Relaxed point defects in BaAl4Sb2O12 (I4/m)

Each is one defect in a periodic cell, named by the atoms that it adds and removes. Nearby atoms may have rearranged, and its site needn't be the most stable one. Unless it was free, the lattice is the bulk crystal's, which may come from another functional.

Sb in place of one O atom (Al24Ba6O71Sb13, charge +5), loosely relaxed in r2SCAN:
114
Lattice="-9.8801 0 0 0 -9.8801 0 -4.9401 -4.9401 13.1766" pbc="T T T"
O -2.001 -8.391 0
O -4.489 -8.209 0
Sb -6.392 -8.087 0
O -8.37 -7.615 0
Sb -1.681 -6.412 0
Sb -5.862 -4.908 -0.001
O -1.572 -4.476 0.001
Sb -8.496 -3.097 0
O -1.463 -2.002 0
Sb -3.456 -1.603 0.001
O -5.456 -1.542 0.001
O -7.872 -1.3 0
O -7.059 -3.764 1.247
O -6.529 -6.497 1.287
O -3.302 -10.239 1.515
O -6.597 -9.297 1.521
Al -3.317 -8.376 1.468
O -10.259 -6.572 1.503
O -2.957 -6.477 1.505
Al -1.579 -3.34 1.464
O -3.443 -2.941 1.467
Al -6.496 -1.237 1.479
Al -8.484 -6.693 1.637
O -9.549 -3.329 1.554
Ba -10.01 -9.9 1.968
O -7.792 -1.671 2.753
O -5.312 -1.63 2.822
O -2.028 -8.333 2.907
O -4.598 -8.17 2.866
O -8.245 -7.917 2.921
O -8.29 -5.37 2.888
O -1.698 -4.59 2.865
O -1.564 -2.036 2.888
Al -3.454 -1.632 2.932
Al -1.63 -6.441 2.956
Ba -4.702 -4.977 3.018
Al -8.252 -3.549 2.98
Al -6.394 -8.313 3.112
O -6.906 -3.53 4.335
Sb -6.527 -11.445 4.386
O -3.385 -10.356 4.372
O -6.522 -9.495 4.435
Sb -3.34 -8.417 4.409
O -6.417 -6.947 4.42
O -10.337 -6.569 4.389
O -2.952 -6.44 4.416
Sb -11.359 -3.357 4.389
O -9.41 -3.385 4.382
O -3.47 -2.969 4.371
Sb -8.398 -6.568 4.464
O -11.442 -11.915 5.846
O -7.87 -11.487 5.824
Al -3.465 -11.543 5.815
O -5.31 -11.602 5.914
O -11.897 -8.352 5.876
Al -6.422 -8.292 5.895
O -4.578 -8.232 5.928
O -8.318 -7.913 5.891
Al -11.508 -6.456 5.858
O -11.54 -4.606 5.903
Al -8.258 -3.489 5.857
O -8.218 -5.333 5.956
Ba -4.955 -4.983 6.53
Ba -9.895 -9.923 6.648
O -3.277 -10.273 7.221
O -9.518 -3.292 7.249
Al -6.568 -11.396 7.319
O -6.598 -9.545 7.275
Al -3.318 -8.429 7.321
O -6.502 -6.975 7.331
O -10.25 -6.661 7.263
Al -11.363 -3.352 7.281
O -6.956 -3.411 7.301
O -3.379 -2.973 7.288
Al -8.405 -6.602 7.362
O -2.931 -6.547 7.353
Sb -3.459 -11.508 8.713
O -11.462 -4.554 8.741
O -11.359 -11.888 8.758
O -5.397 -11.508 8.787
O -7.893 -11.379 8.76
O -11.845 -8.469 8.842
Sb -6.418 -8.295 8.789
O -4.469 -8.324 8.796
O -8.408 -7.909 8.806
Sb -11.466 -6.504 8.791
O -8.324 -5.416 8.805
Sb -8.28 -3.477 8.768
Al -11.334 -13.254 10.066
Al -6.57 -11.381 10.22
Ba -9.642 -9.918 10.156
Al -13.191 -8.487 10.198
Al -8.394 -6.572 10.245
O -6.967 -13.272 10.27
O -9.538 -13.111 10.311
O -13.185 -12.856 10.256
O -13.23 -10.309 10.289
O -6.637 -9.53 10.311
O -6.503 -6.976 10.29
O -12.731 -6.609 10.424
O -10.251 -6.571 10.355
Ba -5.07 -4.959 11.209
Al -13.424 -11.633 11.54
O -4.609 -8.268 11.622
O -11.537 -14.237 11.657
Al -8.257 -13.316 11.708
O -5.319 -11.511 11.674
O -7.897 -11.416 11.672
Al -6.519 -8.281 11.714
O -8.384 -7.881 11.71
Al -11.435 -6.178 11.698
O -8.241 -5.299 11.662
O -11.47 -11.438 11.89
O -11.998 -8.702 11.929

Sb in place of one O atom (Al24Ba6O71Sb13, charge -1), loosely relaxed in r2SCAN:
114
Lattice="-9.8801 0 0 0 -9.8801 0 -4.9401 -4.9401 13.1766" pbc="T T T"
Sb -9.119 -8.833 0.01
Sb -6.477 -8.449 -0.001
Al -3.334 -8.359 1.436
Al -1.47 -3.279 1.438
O -6.559 -6.985 1.481
Al -8.436 -6.56 1.503
O -2.965 -6.434 1.481
O -6.923 -3.451 1.497
O -9.491 -3.293 1.543
O -3.385 -2.925 1.48
Al -6.522 -1.521 1.456
O -3.288 -10.226 1.553
O -10.298 -6.433 1.589
O -6.377 -9.601 1.699
Ba -4.959 -4.97 2.411
O -2.041 -8.254 2.922
Al -6.407 -8.241 2.928
O -4.562 -8.118 2.885
Al -1.672 -6.368 2.941
O -8.2 -5.297 2.899
O -1.698 -4.536 2.88
Al -8.219 -3.466 2.933
O -1.579 -2.032 2.925
O -5.281 -1.777 2.898
O -7.819 -1.603 2.926
Al -3.458 -1.648 2.919
Ba -9.885 -9.898 3
O -8.305 -7.834 3.006
Sb -6.507 -11.37 4.394
O -3.364 -10.324 4.373
O -6.493 -9.408 4.413
Sb -3.352 -8.361 4.396
O -6.394 -6.882 4.442
O -10.346 -6.484 4.402
Sb -8.383 -6.504 4.431
O -2.972 -6.371 4.431
O -6.901 -3.479 4.439
Sb -11.365 -3.341 4.403
O -9.406 -3.346 4.39
O -3.46 -2.959 4.428
Al -3.442 -11.504 5.824
Al -6.413 -8.22 5.845
Al -11.511 -6.405 5.847
Al -8.232 -3.433 5.843
O -11.404 -11.849 5.854
O -5.298 -11.539 5.935
O -7.871 -11.406 5.859
O -11.868 -8.319 5.855
O -4.558 -8.189 5.939
O -8.325 -7.864 5.893
O -11.529 -4.551 5.94
O -8.211 -5.287 5.961
Ba -4.932 -4.92 6.124
Ba -9.871 -9.862 7.061
O -3.271 -10.228 7.213
O -6.59 -9.492 7.231
O -10.237 -6.599 7.237
O -9.499 -3.248 7.234
Al -6.572 -11.346 7.325
Al -3.291 -8.374 7.329
O -6.464 -6.911 7.318
Al -8.382 -6.564 7.35
O -2.929 -6.468 7.312
O -6.93 -3.378 7.316
Al -11.354 -3.28 7.327
O -3.385 -2.924 7.28
O -11.336 -11.824 8.732
Sb -3.444 -11.447 8.742
O -7.913 -11.311 8.741
O -11.84 -8.418 8.733
O -8.399 -7.9 8.745
O -5.407 -11.425 8.769
Sb -6.423 -8.283 8.769
O -4.465 -8.287 8.782
Sb -11.444 -6.429 8.777
O -8.305 -5.385 8.799
O -11.432 -4.467 8.758
Sb -8.292 -3.421 8.777
Al -11.347 -13.183 10.244
O -13.247 -12.776 10.169
Al -6.612 -11.309 10.23
Al -13.159 -8.407 10.239
O -6.52 -6.973 10.247
O -12.757 -6.544 10.244
Ba -4.947 -4.959 10.213
O -6.981 -13.195 10.251
O -9.502 -13.06 10.288
O -13.141 -10.238 10.274
O -6.635 -9.477 10.292
O -10.22 -6.717 10.274
Al -8.398 -6.589 10.253
Ba -9.899 -9.913 10.761
O -11.318 -4.661 11.474
O -5.358 -11.377 11.585
O -4.551 -8.231 11.628
O -8.227 -5.286 11.619
Al -8.274 -13.299 11.737
O -11.502 -11.927 11.692
Al -13.377 -11.501 11.67
O -7.904 -11.373 11.692
O -11.862 -8.392 11.674
Al -6.41 -8.221 11.734
O -8.325 -7.865 11.692
Al -11.461 -6.462 11.716
O -7.014 -13.259 13.175
O -9.464 -13.233 13.174
Sb -6.55 -11.324 13.175
O -13.264 -10.389 13.174
O -6.515 -9.387 13.174
Sb -13.197 -8.415 13.174
O -6.419 -6.946 13.173
O -12.692 -6.508 13.173
O -10.287 -6.546 13.174
Sb -8.349 -6.512 13.175

Sb in place of one O atom (Al24Ba6O71Sb13, charge -3), loosely relaxed in r2SCAN:
114
Lattice="-9.8801 0 0 0 -9.8801 0 -4.9401 -4.9401 13.1766" pbc="T T T"
O -2.057 -8.404 0.002
Sb -6.409 -8.325 0.004
O -1.119 -3.983 0.011
Sb -8.937 -3.39 0.024
Sb -1.692 -6.344 0.054
Al -6.611 -1.521 1.407
O -6.61 -9.551 1.513
Al -3.328 -8.413 1.488
O -6.464 -6.993 1.488
O -6.795 -3.361 1.484
O -3.36 -2.9 1.455
O -3.348 -10.252 1.568
Al -8.48 -6.786 1.588
Al -1.525 -3.147 1.556
O -10.276 -6.886 1.674
O -3.046 -6.611 1.735
O -9.644 -2.799 1.809
Ba -9.917 -9.867 1.932
O -8.335 -5.138 2.153
Ba -4.797 -4.99 2.743
O -4.61 -8.374 2.886
O -8.262 -8.01 2.918
O -1.688 -4.576 2.852
Al -8.248 -3.485 2.857
O -5.312 -1.687 2.873
O -7.832 -1.573 2.915
O -2.043 -8.462 3.023
Al -6.435 -8.276 3.008
Al -1.648 -6.537 2.981
O -1.672 -1.947 3.042
Al -3.508 -1.615 2.973
Sb -6.544 -11.41 4.39
O -6.528 -9.476 4.438
Sb -3.416 -8.44 4.431
O -6.246 -6.998 4.427
Sb -8.42 -6.36 4.414
O -9.413 -3.457 4.401
O -6.939 -3.529 4.385
Sb -11.37 -3.386 4.413
O -3.496 -3.036 4.438
O -3.451 -10.396 4.455
O -10.487 -6.603 4.46
O -3.082 -6.456 4.482
Al -6.446 -8.23 5.823
O -11.442 -11.916 5.88
O -5.337 -11.6 5.945
Al -3.487 -11.576 5.859
O -7.895 -11.466 5.856
O -11.939 -8.386 5.907
O -8.312 -7.824 5.885
Al -11.587 -6.464 5.855
Al -8.247 -3.483 5.866
O -4.592 -8.308 5.998
O -11.558 -4.59 5.957
O -8.17 -5.244 6.193
Ba -5.012 -4.999 6.316
Ba -9.858 -9.833 6.772
O -3.272 -10.305 7.249
O -6.653 -9.519 7.246
O -10.281 -6.66 7.243
Al -6.595 -11.364 7.335
Al -3.311 -8.446 7.339
O -6.47 -6.96 7.334
Al -8.409 -6.587 7.345
O -2.966 -6.508 7.321
O -6.909 -3.359 7.326
Al -11.356 -3.31 7.334
O -9.512 -3.221 7.261
O -3.407 -2.974 7.314
O -11.364 -11.874 8.77
Sb -3.468 -11.507 8.777
O -7.898 -11.366 8.755
O -5.41 -11.419 8.776
O -11.864 -8.433 8.752
O -4.474 -8.375 8.763
Sb -6.423 -8.291 8.772
O -8.429 -7.934 8.768
Sb -11.48 -6.444 8.77
O -8.376 -5.422 8.794
O -11.437 -4.494 8.754
Sb -8.259 -3.482 8.769
O -6.902 -13.339 10.207
Al -11.34 -13.239 10.208
O -13.246 -12.876 10.219
Al -13.161 -8.401 10.22
O -6.582 -6.87 10.172
O -12.795 -6.484 10.225
Al -8.443 -6.545 10.227
O -9.514 -13.214 10.266
Al -6.547 -11.395 10.265
O -13.135 -10.275 10.312
O -6.645 -9.483 10.328
O -10.265 -6.606 10.3
Ba -9.676 -9.9 10.408
O -4.661 -7.913 11.335
Ba -4.964 -4.948 11.313
O -7.949 -11.514 11.486
O -11.396 -11.97 11.626
Al -13.323 -11.608 11.642
O -5.238 -11.591 11.555
O -11.78 -8.358 11.556
Al -6.451 -8.078 11.638
O -8.303 -5.283 11.604
O -11.576 -4.599 11.635
Al -8.242 -13.32 11.711
O -8.307 -7.836 11.709
Al -11.57 -6.479 11.73
Sb -11.477 -9.756 13.139
O -6.435 -6.564 13.134
O -10.362 -6.504 13.147
O -12.898 -6.402 13.138
O -9.424 -13.269 13.171
O -13.329 -12.76 13.159
Sb -8.414 -6.471 13.169

Sb in place of one O atom (Al24Ba6O71Sb13, charge +2, atomic moments summing to 0.4 μB), loosely relaxed in r2SCAN:
114
Lattice="-9.8801 0 0 0 -9.8801 0 -4.9401 -4.9401 13.1766" pbc="T T T"
Sb -6.487 -8.354 0.002
O -2.034 -8.365 0.001
O -4.535 -8.258 0
Sb -1.607 -6.414 0.001
O -8.326 -5.492 0
O -1.541 -4.475 0
Sb -8.304 -3.49 0
O -1.496 -2.009 0.002
O -5.42 -1.58 0
Sb -3.45 -1.583 0.001
O -7.904 -1.401 -0.001
Al -3.316 -8.39 1.438
O -6.965 -3.371 1.447
Al -1.481 -3.271 1.438
O -3.342 -10.236 1.535
O -6.604 -6.953 1.454
O -10.215 -6.628 1.511
O -2.919 -6.46 1.488
O -9.499 -3.3 1.53
O -3.399 -2.928 1.479
Al -6.532 -1.475 1.485
O -6.512 -9.53 1.614
Al -8.404 -6.44 1.595
Ba -4.916 -4.936 2.339
O -2.029 -8.305 2.92
Al -6.427 -8.227 2.944
O -4.585 -8.136 2.859
O -8.335 -7.822 2.946
Al -1.636 -6.416 2.926
O -8.208 -5.244 2.933
O -1.642 -4.565 2.85
Al -8.244 -3.405 2.95
O -1.559 -2.009 2.913
O -5.305 -1.709 2.886
Al -3.46 -1.629 2.917
O -7.854 -1.538 2.92
Ba -9.914 -9.869 3.642
Sb -6.518 -11.35 4.407
O -3.36 -10.322 4.371
O -6.528 -9.394 4.404
Sb -3.37 -8.359 4.383
O -6.419 -6.886 4.413
O -10.343 -6.52 4.389
Sb -8.391 -6.504 4.444
O -2.967 -6.38 4.399
O -6.918 -3.444 4.415
Sb -11.373 -3.35 4.382
O -9.417 -3.302 4.397
O -3.468 -2.96 4.394
O -11.42 -11.847 5.846
Al -3.448 -11.494 5.82
Al -11.519 -6.409 5.84
O -5.305 -11.533 5.937
O -7.891 -11.389 5.869
O -11.875 -8.32 5.851
Al -6.425 -8.227 5.862
O -4.574 -8.179 5.926
O -8.341 -7.878 5.885
Ba -4.945 -4.916 5.926
O -11.534 -4.554 5.924
Al -8.25 -3.421 5.856
O -8.218 -5.281 5.957
O -3.278 -10.22 7.221
Ba -9.884 -9.857 7.225
O -10.244 -6.593 7.241
Al -6.579 -11.35 7.338
O -6.594 -9.494 7.254
Al -3.309 -8.36 7.321
O -6.48 -6.906 7.332
O -2.952 -6.447 7.309
O -6.934 -3.381 7.327
Al -11.366 -3.287 7.317
O -9.514 -3.239 7.252
O -3.401 -2.94 7.292
Al -8.388 -6.555 7.359
Sb -3.451 -11.444 8.733
O -11.358 -11.827 8.764
O -5.403 -11.461 8.788
O -7.909 -11.32 8.779
O -11.857 -8.385 8.762
Sb -6.433 -8.289 8.796
O -4.477 -8.241 8.78
O -8.408 -7.902 8.784
Sb -11.457 -6.412 8.77
O -8.299 -5.382 8.807
O -11.468 -4.454 8.774
Sb -8.309 -3.419 8.795
Ba -4.975 -4.931 9.514
Al -11.367 -13.168 10.234
O -13.276 -12.763 10.231
O -13.148 -10.184 10.244
Al -13.185 -8.345 10.227
O -6.967 -13.246 10.257
O -9.525 -13.079 10.32
Al -6.576 -11.357 10.252
O -6.581 -9.505 10.328
O -6.497 -6.948 10.265
O -10.244 -6.649 10.292
Al -8.398 -6.569 10.262
O -12.794 -6.479 10.255
Ba -9.854 -9.877 10.843
Al -13.342 -11.379 11.582
O -4.558 -8.24 11.647
O -8.282 -5.296 11.643
O -11.459 -4.591 11.565
Al -8.255 -13.331 11.74
O -11.543 -11.893 11.723
O -5.273 -11.572 11.668
O -7.858 -11.401 11.69
O -11.904 -8.312 11.729
Al -6.42 -8.21 11.74
O -8.337 -7.867 11.699
Al -11.471 -6.418 11.692
Sb -14.225 -14.629 13.134

Sb in place of one O atom (Al24Ba6O71Sb13, charge +4, atomic moments summing to 0.7 μB), loosely relaxed in r2SCAN:
114
Lattice="-9.8801 0 0 0 -9.8801 0 -4.9401 -4.9401 13.1766" pbc="T T T"
O -1.994 -8.408 -0.001
Sb -6.411 -8.173 0
Sb -1.64 -6.421 -0.001
Sb -8.35 -3.475 -0.001
Sb -3.305 -1.405 -0.001
O -6.751 -3.441 1.378
O -3.518 -2.932 1.356
O -6.659 -9.47 1.479
Al -3.323 -8.341 1.472
O -6.531 -6.896 1.509
O -10.252 -6.539 1.513
O -2.957 -6.469 1.479
Al -1.498 -3.354 1.47
Al -6.643 -1.422 1.487
O -3.281 -10.216 1.58
Al -8.444 -6.718 1.616
O -9.497 -3.28 1.587
Ba -9.952 -9.938 1.969
O -5.354 -1.632 2.832
O -2.026 -8.319 2.907
O -4.601 -8.192 2.86
O -8.226 -5.341 2.851
O -1.727 -4.584 2.851
O -1.648 -2.065 2.854
O -7.885 -1.629 2.875
Al -6.451 -8.287 2.971
O -8.373 -7.941 2.965
Al -1.652 -6.428 2.95
Ba -4.932 -5.175 2.985
Al -8.29 -3.501 3.026
Al -3.526 -1.652 2.971
Sb -6.565 -11.397 4.401
O -3.404 -10.362 4.384
O -6.541 -9.451 4.39
Sb -3.36 -8.42 4.399
O -6.458 -6.947 4.403
Sb -8.433 -6.56 4.441
O -10.372 -6.502 4.39
O -2.989 -6.434 4.399
O -6.948 -3.5 4.385
Sb -11.422 -3.37 4.397
O -9.469 -3.401 4.408
O -3.525 -2.987 4.368
O -11.476 -11.909 5.841
Al -3.495 -11.536 5.834
O -5.342 -11.571 5.924
O -7.908 -11.462 5.85
O -11.917 -8.339 5.862
Al -6.454 -8.277 5.856
O -4.605 -8.229 5.914
O -8.359 -7.894 5.884
Al -11.551 -6.438 5.851
O -8.238 -5.324 5.943
O -11.597 -4.592 5.925
Al -8.286 -3.474 5.865
Ba -4.981 -4.953 6.484
Ba -9.92 -9.893 6.684
O -3.297 -10.265 7.231
O -6.657 -9.532 7.249
O -10.283 -6.631 7.25
Al -6.61 -11.378 7.323
Al -3.347 -8.415 7.308
O -6.536 -6.968 7.331
Al -8.435 -6.596 7.34
O -2.97 -6.522 7.323
O -6.977 -3.399 7.311
Al -11.393 -3.337 7.318
O -9.544 -3.288 7.26
O -3.418 -2.955 7.29
Sb -3.493 -11.501 8.732
O -11.397 -11.888 8.771
O -7.93 -11.373 8.775
O -5.431 -11.442 8.784
O -11.888 -8.44 8.788
Sb -6.483 -8.308 8.776
O -4.53 -8.341 8.765
O -8.466 -7.926 8.806
Sb -11.506 -6.457 8.771
O -8.344 -5.422 8.79
O -11.481 -4.511 8.784
Sb -8.299 -3.48 8.775
Al -13.23 -8.441 10.147
Al -11.39 -13.228 10.203
O -13.313 -12.88 10.209
Al -6.593 -11.367 10.224
Ba -9.873 -10.115 10.193
Al -8.467 -6.592 10.203
O -6.966 -13.258 10.267
O -9.54 -13.132 10.314
O -13.165 -10.281 10.322
O -6.667 -9.523 10.323
O -6.588 -7.004 10.32
O -12.826 -6.569 10.298
O -10.295 -6.572 10.341
Ba -5.013 -4.997 11.206
Al -13.384 -11.657 11.558
O -4.557 -8.22 11.586
O -8.222 -5.276 11.594
Al -8.263 -13.281 11.701
O -11.472 -11.837 11.665
O -5.312 -11.478 11.661
O -7.897 -11.408 11.695
Al -6.438 -8.294 11.704
Al -11.584 -6.362 11.687
O -11.599 -4.53 11.696
O -11.691 -8.381 11.797
O -8.458 -7.872 11.818
O -9.42 -13.27 13.175
O -13.346 -12.572 13.175
O -6.503 -9.399 13.175
Sb -10.053 -8.715 13.174
O -6.375 -6.915 13.175
O -10.3 -6.627 13.175
O -12.828 -6.478 13.175

Sb in place of one Ba atom (Al24Ba5O72Sb13, charge +1), loosely relaxed in r2SCAN:
114
Lattice="-9.8801 0 0 0 -9.8801 0 -4.9401 -4.9401 13.1766" pbc="T T T"
O -4.468 -8.332 0.019
O -1.563 -4.477 0.001
Sb -8.301 -3.473 0.004
O -8.395 -7.98 0.077
O -7.927 -1.445 0.094
Al -8.418 -6.563 1.432
Al -6.479 -1.594 1.434
O -3.333 -10.268 1.521
O -6.749 -9.538 1.539
Al -3.223 -8.437 1.458
O -6.497 -6.969 1.503
O -10.246 -6.599 1.521
O -2.935 -6.504 1.475
O -6.966 -3.406 1.51
O -9.504 -3.334 1.541
Al -1.483 -3.281 1.454
O -3.416 -2.939 1.468
Sb -8.853 -9.762 1.807
Ba -4.851 -4.947 2.532
O -4.553 -8.236 2.844
O -1.989 -8.338 2.911
O -8.338 -8.01 2.885
Al -1.634 -6.449 2.925
O -8.223 -5.388 2.866
O -1.687 -4.587 2.851
Al -8.282 -3.523 2.941
O -1.557 -2.024 2.901
O -5.33 -1.664 2.864
Al -3.426 -1.627 2.929
O -7.924 -1.437 2.871
Al -6.348 -8.193 2.98
O -6.962 -3.417 4.33
Sb -6.532 -11.343 4.417
O -3.403 -10.359 4.392
O -6.502 -9.404 4.384
Sb -3.302 -8.414 4.382
O -6.455 -6.925 4.373
Sb -8.429 -6.562 4.427
O -10.354 -6.522 4.388
O -2.97 -6.421 4.389
O -9.424 -3.401 4.38
Sb -11.38 -3.337 4.373
O -3.491 -2.973 4.386
Al -3.462 -11.524 5.841
O -7.889 -11.416 5.85
Al -11.536 -6.419 5.846
Al -8.27 -3.448 5.843
O -11.445 -11.894 5.862
O -5.323 -11.557 5.934
O -11.888 -8.328 5.884
Al -6.416 -8.25 5.864
O -4.567 -8.208 5.903
O -8.338 -7.892 5.871
O -8.211 -5.313 5.921
O -11.557 -4.568 5.914
Ba -4.936 -4.939 6.317
Ba -9.918 -9.894 6.859
O -3.282 -10.251 7.246
O -10.263 -6.599 7.248
O -9.522 -3.263 7.245
Al -6.593 -11.36 7.342
O -6.608 -9.508 7.252
Al -3.315 -8.395 7.327
O -6.501 -6.948 7.298
Al -8.41 -6.577 7.347
O -2.95 -6.484 7.306
O -6.968 -3.382 7.288
Al -11.377 -3.303 7.318
O -3.404 -2.936 7.305
O -11.371 -11.85 8.781
Sb -3.473 -11.48 8.776
O -7.92 -11.352 8.778
O -5.421 -11.442 8.786
O -11.867 -8.392 8.796
Sb -6.428 -8.272 8.787
O -4.48 -8.308 8.781
O -8.413 -7.904 8.783
Sb -11.501 -6.412 8.781
O -8.327 -5.403 8.784
O -11.453 -4.465 8.777
Sb -8.291 -3.455 8.781
Al -11.38 -13.177 10.217
Al -6.59 -11.363 10.236
Al -13.196 -8.375 10.233
Al -8.405 -6.576 10.235
O -6.959 -13.266 10.255
O -9.525 -13.146 10.321
O -13.28 -12.805 10.274
O -13.16 -10.235 10.309
O -6.61 -9.508 10.316
O -6.498 -6.945 10.265
O -10.263 -6.596 10.312
O -12.824 -6.469 10.282
Ba -9.878 -9.857 10.646
Ba -5.034 -4.941 11.387
O -5.317 -11.56 11.648
O -8.215 -5.31 11.638
Al -8.246 -13.329 11.714
O -11.455 -11.858 11.701
Al -13.36 -11.495 11.681
O -7.891 -11.415 11.688
O -11.9 -8.292 11.737
Al -6.441 -8.254 11.723
O -4.572 -8.208 11.651
O -8.354 -7.877 11.689
Al -11.512 -6.4 11.702
O -11.554 -4.547 11.661
O -6.939 -13.334 13.141
Sb -11.321 -13.166 13.149
Sb -6.559 -11.362 13.173
O -13.242 -10.372 13.163
O -6.423 -6.948 13.152
O -10.349 -6.489 13.159
Sb -8.38 -6.546 13.168

Sb in place of one Al atom (Al23Ba6O72Sb13, charge +2), loosely relaxed in r2SCAN:
114
Lattice="-9.8801 0 0 0 -9.8801 0 -4.9401 -4.9401 13.1766" pbc="T T T"
O -1.469 -1.981 0.01
O -5.414 -1.525 0
O -7.908 -1.42 0.009
Sb -8.393 -6.571 1.449
O -3.248 -10.254 1.531
O -6.593 -9.465 1.529
Al -3.276 -8.403 1.461
O -6.438 -6.927 1.466
O -10.317 -6.59 1.527
O -2.948 -6.48 1.479
O -6.968 -3.393 1.47
O -9.509 -3.301 1.53
Al -1.501 -3.313 1.452
O -3.398 -2.932 1.475
Al -6.568 -1.459 1.458
Ba -9.968 -9.985 1.879
Ba -4.878 -4.853 2.571
O -1.99 -8.319 2.911
O -4.542 -8.212 2.86
O -8.344 -7.899 2.931
O -8.208 -5.293 2.92
O -1.678 -4.573 2.857
Al -8.243 -3.388 2.947
O -1.55 -2.024 2.907
O -5.316 -1.659 2.853
Al -3.456 -1.634 2.937
O -7.872 -1.519 2.902
Al -6.351 -8.278 2.982
Al -1.695 -6.413 2.973
Sb -6.539 -11.362 4.401
O -3.372 -10.354 4.382
O -6.497 -9.414 4.402
Sb -3.314 -8.413 4.405
O -6.442 -6.929 4.378
O -10.338 -6.5 4.383
O -2.965 -6.418 4.397
O -6.922 -3.462 4.371
O -9.41 -3.386 4.384
Sb -11.361 -3.342 4.397
O -3.468 -2.973 4.376
Sb -8.406 -6.564 4.497
Al -3.456 -11.524 5.834
Al -8.244 -3.447 5.849
O -11.431 -11.891 5.859
O -5.309 -11.554 5.921
O -7.875 -11.428 5.861
O -11.868 -8.33 5.87
Al -6.405 -8.264 5.874
O -4.558 -8.208 5.918
O -8.33 -7.908 5.903
Al -11.516 -6.425 5.86
O -11.543 -4.575 5.918
O -8.203 -5.311 5.959
Ba -4.936 -4.947 6.336
Ba -9.892 -9.913 6.897
O -3.264 -10.25 7.231
O -9.509 -3.267 7.244
Al -6.578 -11.368 7.328
O -6.597 -9.517 7.258
Al -3.296 -8.397 7.333
O -6.49 -6.956 7.31
O -10.243 -6.609 7.252
O -2.929 -6.494 7.305
O -6.946 -3.391 7.299
Al -11.361 -3.31 7.32
O -3.388 -2.94 7.291
Al -8.394 -6.59 7.38
Sb -3.46 -11.481 8.749
O -11.358 -11.854 8.776
O -7.906 -11.356 8.776
O -5.404 -11.444 8.776
O -11.848 -8.407 8.787
Sb -6.415 -8.286 8.79
O -4.468 -8.32 8.782
O -8.401 -7.914 8.8
Sb -11.478 -6.422 8.78
O -8.312 -5.408 8.799
O -11.442 -4.475 8.771
Sb -8.278 -3.46 8.774
Al -11.359 -13.18 10.198
O -13.274 -12.814 10.244
Al -6.582 -11.363 10.209
Al -13.179 -8.392 10.222
Al -8.393 -6.583 10.241
O -6.944 -13.268 10.256
O -9.512 -13.161 10.312
O -13.146 -10.25 10.294
O -6.602 -9.513 10.325
O -6.488 -6.953 10.267
O -10.247 -6.614 10.316
O -12.81 -6.489 10.262
Ba -9.888 -9.852 10.652
Ba -4.963 -4.96 11.217
Al -13.35 -11.523 11.62
O -4.568 -8.204 11.641
O -8.2 -5.318 11.645
O -11.553 -4.57 11.613
Al -8.231 -13.354 11.691
O -11.444 -11.894 11.713
O -5.325 -11.546 11.656
O -7.915 -11.429 11.658
O -11.89 -8.316 11.711
Al -6.429 -8.24 11.717
O -8.332 -7.878 11.707
Al -11.502 -6.422 11.7
Sb -11.288 -13.266 13.124
Sb -6.634 -11.341 13.126
O -13.261 -10.315 13.1
O -9.374 -13.259 13.172
O -6.908 -13.324 13.172
O -13.341 -12.869 13.163
O -6.502 -9.412 13.174
Sb -13.226 -8.308 13.16
Sb -8.4 -6.546 13.173
